Relaxed structures: Pm-3m HoHg(110) on Pm-3m SrHg(100)

5 cells of HoHg(110) on 6 of SrHg(100), with [1-1-2] along [012]; the film is strained by +2.4% and −3.5% in the plane and +1.2% along its normal. The learned potential PET-MAD placed the film on the substrate, for up to three pairs of terminations. DFT then relaxed up to 6 Å on each side of the interface, with the rest of the substrate held and the rest of the film rigid, and the same atoms of each slab alone.

The strained slab of Pm-3m HoHg(110) alone (25 Hg and 25 Ho atoms), relaxed in r2SCAN+rVV10:
50
Lattice="3.9486 7.8972 0 -7.8972 7.8972 0 0 0 24" pbc="T T F"
Ho -1.602 3.189 6.882
Hg -4.366 4.769 6.9
Ho 1.557 4.768 6.882
Hg -1.208 6.348 6.9
Ho -3.971 7.928 6.882
Hg 1.951 7.928 6.899
Hg -6.736 9.507 6.9
Ho -0.813 9.507 6.882
Hg -3.577 11.087 6.899
Ho -3.181 14.245 6.882
Ho -0.419 0.822 9.442
Hg -0.024 3.981 9.393
Ho -2.788 5.56 9.442
Hg -5.552 7.139 9.393
Ho 0.37 7.14 9.441
Hg -2.393 8.719 9.393
Ho -5.157 10.299 9.442
Hg 0.766 10.299 9.393
Ho -1.999 11.879 9.441
Hg -4.763 13.458 9.393
Ho -1.606 3.196 12.005
Hg -4.37 4.775 12.005
Ho 1.553 4.775 12.005
Hg -1.211 6.354 12.005
Ho -3.975 7.934 12.005
Hg 1.948 7.934 12.005
Hg -6.739 9.513 12.005
Ho -0.816 9.513 12.005
Hg -3.58 11.093 12.005
Ho -3.185 14.252 12.005
Ho -0.415 0.82 14.671
Hg -0.024 3.98 14.68
Ho -2.784 5.558 14.671
Hg -5.552 7.139 14.68
Ho 0.374 7.138 14.671
Hg -2.393 8.719 14.68
Ho -5.154 10.297 14.671
Hg 0.766 10.298 14.68
Ho -1.995 11.876 14.671
Hg -4.762 13.457 14.68
Ho -1.601 3.178 17.309
Ho 1.557 4.757 17.309
Ho -3.971 7.916 17.309
Ho -0.812 9.495 17.309
Ho -3.181 14.234 17.309
Hg -4.366 4.76 17.375
Hg -1.207 6.339 17.375
Hg 1.952 7.919 17.375
Hg -6.735 9.498 17.375
Hg -3.576 11.078 17.375

The interface (43 Hg, 25 Ho and 18 Sr atoms), relaxed in r2SCAN+rVV10:
86
Lattice="3.9486 7.8972 0 -7.8972 7.8972 0 0 0 38.4" pbc="T T F"
Hg -1.974 5.918 7.458
Hg 1.974 5.918 7.458
Hg -5.923 9.866 7.458
Hg -1.974 9.866 7.458
Hg 1.974 9.866 7.458
Hg -1.974 13.815 7.458
Sr -0.001 3.946 9.332
Sr -3.949 7.895 9.332
Sr -0.001 7.895 9.332
Sr 3.948 7.895 9.332
Sr -3.949 11.844 9.332
Sr -0.001 11.844 9.332
Hg -1.973 1.978 11.279
Hg -5.922 5.926 11.279
Hg -1.973 5.926 11.279
Hg 1.975 5.926 11.279
Hg -5.922 9.875 11.279
Hg -1.973 9.875 11.279
Sr -3.931 3.946 13.22
Sr -7.894 7.895 13.237
Sr -3.949 7.901 13.246
Sr -0.001 7.905 13.235
Sr -3.964 11.855 13.214
Sr -0.002 3.952 13.252
Hg -5.894 5.928 15.123
Hg -1.995 9.87 15.109
Hg -1.912 1.955 15.172
Hg 1.914 5.948 15.154
Hg -1.96 5.952 15.242
Hg -5.952 9.851 15.236
Sr 0.014 11.82 17.023
Sr -3.959 11.868 16.994
Sr -0.042 8.026 17.12
Sr -3.913 15.657 17.134
Sr 0.002 3.958 17.201
Sr -3.961 7.913 17.216
Hg -5.666 7.166 20.035
Hg -2.335 8.826 19.999
Hg 0.693 10.332 20.038
Hg -4.78 13.516 19.954
Ho -2.79 5.649 20.28
Ho -5.214 10.32 20.272
Ho -2.044 11.947 20.35
Ho -0.533 0.942 20.441
Hg -0.062 4.036 20.387
Ho 0.403 7.127 20.474
Hg -4.409 4.864 22.847
Ho -4.012 7.986 22.756
Ho -0.852 9.566 22.807
Hg -3.622 11.113 22.843
Ho -3.239 14.303 22.798
Ho -1.685 3.257 22.876
Ho 1.556 4.812 22.875
Hg -1.284 6.399 22.899
Hg 1.915 7.989 22.945
Hg -6.746 9.565 22.886
Ho -0.46 0.878 25.427
Hg -0.065 4.037 25.427
Ho -2.829 5.617 25.427
Hg -5.593 7.196 25.427
Ho 0.33 7.196 25.427
Hg -2.434 8.775 25.427
Ho -5.198 10.355 25.427
Hg 0.725 10.355 25.427
Ho -2.039 11.934 25.427
Hg -4.803 13.514 25.427
Ho -1.638 3.241 28.093
Hg -4.406 4.822 28.102
Ho 1.52 4.821 28.093
Hg -1.247 6.401 28.102
Ho -4.008 7.979 28.093
Hg 1.912 7.981 28.102
Hg -6.775 9.56 28.102
Ho -0.849 9.559 28.093
Hg -3.616 11.14 28.102
Ho -3.218 14.297 28.093
Ho -0.455 0.86 30.731
Ho -2.825 5.599 30.731
Ho 0.334 7.178 30.731
Ho -5.194 10.337 30.731
Ho -2.035 11.916 30.731
Hg -0.061 4.022 30.797
Hg -5.589 7.181 30.797
Hg -2.43 8.76 30.797
Hg 0.728 10.34 30.797
Hg -4.8 13.498 30.797
